Relaxed structures: P213 PtAl(100) on P63/mmc Ru(0001)

4 cells of PtAl(100) on 15 of Ru(0001), with [010] along [7-5-20]; the film is strained by +1.8% and −2.0% in the plane and +0.3% along its normal. The learned potential PET-MAD placed the film on the substrate, for up to three pairs of terminations. DFT then relaxed up to 6 Å on each side of the interface, with the rest of the substrate held and the rest of the film rigid, and the same atoms of each slab alone.

The interface (40 Al, 40 Pt and 90 Ru atoms), relaxed in r2SCAN+rVV10:
170
Lattice="-2.6992 9.3502 0 -9.4471 -2.3375 0 0 0 38.4" pbc="T T F"
Ru -9.446 -0.78 7.635
Ru -6.747 -0.78 7.635
Ru -4.048 -0.78 7.635
Ru -8.097 1.557 7.635
Ru -5.397 1.557 7.635
Ru -2.698 1.557 7.635
Ru -9.446 3.895 7.635
Ru -6.747 3.895 7.635
Ru -4.048 3.895 7.635
Ru -1.349 3.895 7.635
Ru -10.796 6.232 7.635
Ru -8.097 6.232 7.635
Ru -5.397 6.232 7.635
Ru -2.698 6.232 7.635
Ru -4.048 8.57 7.635
Ru -8.097 -1.558 9.687
Ru -9.447 0.78 9.687
Ru -6.748 0.78 9.687
Ru -4.049 0.779 9.687
Ru -1.349 0.78 9.687
Ru -10.796 3.117 9.687
Ru -8.097 3.117 9.687
Ru -5.398 3.117 9.687
Ru -2.699 3.117 9.687
Ru -9.447 5.455 9.687
Ru -6.748 5.455 9.687
Ru -4.049 5.455 9.687
Ru -8.097 7.792 9.687
Ru -5.398 7.792 9.687
Ru -2.699 7.792 9.687
Ru -9.448 -0.78 11.838
Ru -6.749 -0.78 11.838
Ru -4.049 -0.78 11.838
Ru -8.098 1.557 11.838
Ru -5.399 1.557 11.838
Ru -2.7 1.557 11.838
Ru -9.448 3.895 11.838
Ru -6.749 3.895 11.838
Ru -4.049 3.895 11.838
Ru -1.35 3.895 11.838
Ru -10.797 6.232 11.838
Ru -8.098 6.232 11.838
Ru -5.399 6.232 11.838
Ru -2.7 6.232 11.838
Ru -4.049 8.57 11.838
Ru -8.097 -1.555 13.997
Ru -9.447 0.772 13.986
Ru -6.742 0.78 13.991
Ru -4.05 0.774 13.967
Ru -1.327 0.763 13.988
Ru -10.803 3.104 13.986
Ru -8.084 3.12 13.996
Ru -5.407 3.113 13.97
Ru -2.682 3.113 13.986
Ru -6.742 5.439 13.978
Ru -4.034 5.447 13.991
Ru -9.439 5.466 13.995
Ru -8.097 7.787 13.98
Ru -5.373 7.783 13.98
Ru -2.702 7.787 13.986
Ru -4.036 -0.787 16.049
Ru -9.446 -0.764 16.144
Ru -6.748 -0.784 16.126
Ru -2.687 1.517 16.059
Ru -8.113 1.556 16.112
Ru -5.398 1.569 16.09
Ru -9.482 3.898 16.062
Ru -6.736 3.905 16.15
Ru -4.06 3.857 16.093
Ru -1.339 3.92 16.123
Ru -8.069 6.247 16.11
Ru -5.401 6.219 16.09
Ru -2.668 6.246 16.135
Ru -10.84 6.253 16.093
Ru -4.034 8.553 16.16
Ru -4.079 0.747 18.083
Ru -2.686 3.059 18.094
Ru -8.133 3.16 18.107
Ru -4.005 5.402 18.058
Ru -9.452 5.497 18.068
Ru -8.097 -1.553 18.21
Ru -6.751 0.797 18.153
Ru -1.371 0.803 18.203
Ru -5.4 3.093 18.247
Ru -6.739 5.448 18.241
Ru -5.423 7.738 18.199
Ru -8.043 7.818 18.152
Ru -9.413 0.787 18.26
Ru -10.78 3.106 18.304
Ru -2.664 7.783 18.278
Al -2.962 4.063 20.293
Al -9.039 7.196 20.3
Al -4.268 8.625 20.301
Pt -7.852 0.048 20.447
Pt -3.081 1.463 20.353
Al -7.483 2.55 20.372
Pt -9.07 4.621 20.383
Pt -4.651 6.094 20.395
Al -5.459 0.732 20.713
Al -0.771 1.965 20.894
Al -2.132 6.619 20.862
Pt -6.699 8.026 21.006
Pt -10.034 2.132 21.114
Al -6.874 5.438 21.149
Pt -11.38 6.779 21.104
Pt -5.235 3.287 21.174
Pt -6.495 -1.04 22.638
Pt -1.844 0.21 22.661
Al -8.136 1.078 22.709
Al -3.42 2.317 22.707
Pt -7.84 3.616 22.731
Pt -3.198 4.922 22.67
Al -9.482 5.725 22.669
Al -4.799 7.024 22.719
Al -8.899 -1.609 23.506
Al -4.197 -0.417 23.501
Al -10.263 3.066 23.518
Pt -5.772 1.654 23.599
Pt -1.042 2.84 23.572
Al -5.527 4.246 23.572
Pt -7.125 6.367 23.599
Pt -2.388 7.522 23.567
Pt -7.852 0.168 25.101
Pt -3.139 1.37 25.096
Al -7.63 2.743 25.116
Al -2.909 3.951 25.076
Pt -9.207 4.856 25.103
Pt -4.484 6.057 25.103
Al -8.992 7.432 25.083
Al -4.26 8.628 25.078
Al -5.491 0.809 25.99
Al -0.767 1.977 25.99
Pt -10.001 2.2 25.998
Pt -5.277 3.369 25.998
Al -6.84 5.484 25.99
Al -2.117 6.653 25.99
Pt -11.35 6.875 25.998
Pt -6.627 8.044 25.998
Pt -6.559 -1.019 27.509
Pt -1.836 0.15 27.509
Al -8.136 1.094 27.517
Al -3.413 2.262 27.517
Pt -7.909 3.656 27.509
Pt -3.186 4.825 27.509
Al -9.486 5.769 27.517
Al -4.762 6.937 27.517
Al -8.922 -1.578 28.417
Al -4.198 -0.409 28.417
Pt -5.78 1.672 28.363
Pt -1.056 2.84 28.363
Al -10.271 3.097 28.417
Al -5.548 4.266 28.417
Pt -7.13 6.347 28.363
Pt -2.406 7.516 28.363
Pt -7.869 0.254 29.962
Pt -3.145 1.423 29.962
Al -7.675 2.812 30.037
Al -2.951 3.98 30.037
Pt -9.218 4.929 29.962
Pt -4.495 6.098 29.962
Al -9.024 7.487 30.037
Al -4.301 8.656 30.037
Pt -10.063 2.192 30.733
Pt -5.339 3.361 30.733
Pt -11.412 6.867 30.733
Pt -6.689 8.036 30.733
Al -5.487 0.772 30.79
Al -0.764 1.941 30.79
Al -6.837 5.447 30.79
Al -2.113 6.616 30.79

The strained slab of P213 PtAl(100) alone (40 Al and 40 Pt atoms), relaxed in r2SCAN+rVV10:
80
Lattice="-2.6992 9.3502 0 -9.4471 -2.3375 0 0 0 24" pbc="T T F"
Pt -7.832 0.211 6.804
Pt -3.109 1.38 6.804
Al -7.638 2.716 6.771
Al -2.914 3.885 6.771
Pt -9.182 4.886 6.804
Pt -4.458 6.055 6.804
Al -8.987 7.391 6.77
Al -4.264 8.56 6.771
Al -5.487 0.819 7.461
Al -0.764 1.988 7.462
Al -6.837 5.494 7.461
Al -2.113 6.663 7.462
Pt -10.024 2.209 7.604
Pt -5.3 3.378 7.604
Pt -11.374 6.885 7.604
Pt -6.65 8.053 7.604
Al -8.133 1.092 9.116
Al -3.41 2.261 9.116
Al -9.483 5.767 9.116
Al -4.759 6.936 9.116
Pt -6.518 -1.021 9.164
Pt -1.795 0.148 9.165
Pt -7.868 3.654 9.164
Pt -3.144 4.823 9.165
Al -8.895 -1.607 10.006
Al -4.172 -0.438 10.006
Pt -5.757 1.653 10.015
Pt -1.033 2.822 10.015
Al -10.245 3.068 10.006
Al -5.521 4.237 10.006
Pt -7.107 6.329 10.015
Pt -2.383 7.497 10.015
Pt -7.844 0.205 11.551
Pt -3.121 1.374 11.551
Al -7.621 2.769 11.552
Al -2.898 3.938 11.552
Pt -9.194 4.88 11.551
Pt -4.47 6.049 11.551
Al -8.971 7.444 11.552
Al -4.247 8.613 11.552
Al -5.478 0.8 12.445
Al -0.754 1.969 12.445
Al -6.827 5.475 12.445
Al -2.104 6.644 12.445
Pt -9.988 2.191 12.454
Pt -5.265 3.36 12.454
Pt -11.338 6.867 12.454
Pt -6.614 8.035 12.454
Pt -6.547 -1.028 13.965
Pt -1.823 0.141 13.965
Al -8.123 1.085 13.972
Al -3.4 2.254 13.972
Pt -7.896 3.647 13.965
Pt -3.173 4.816 13.965
Al -9.473 5.76 13.972
Al -4.75 6.929 13.972
Pt -5.767 1.663 14.819
Pt -1.044 2.832 14.819
Pt -7.117 6.338 14.819
Pt -2.393 7.507 14.819
Al -8.909 -1.587 14.873
Al -4.186 -0.418 14.873
Al -10.259 3.088 14.873
Al -5.535 4.257 14.873
Pt -7.856 0.245 16.418
Pt -3.132 1.414 16.418
Pt -9.206 4.92 16.418
Pt -4.482 6.089 16.418
Al -7.662 2.803 16.492
Al -2.938 3.972 16.492
Al -9.011 7.478 16.492
Al -4.288 8.647 16.492
Al -5.474 0.763 17.245
Al -0.751 1.932 17.245
Pt -10.05 2.183 17.188
Pt -5.326 3.352 17.188
Al -6.824 5.438 17.245
Al -2.101 6.607 17.245
Pt -11.4 6.858 17.188
Pt -6.676 8.027 17.188
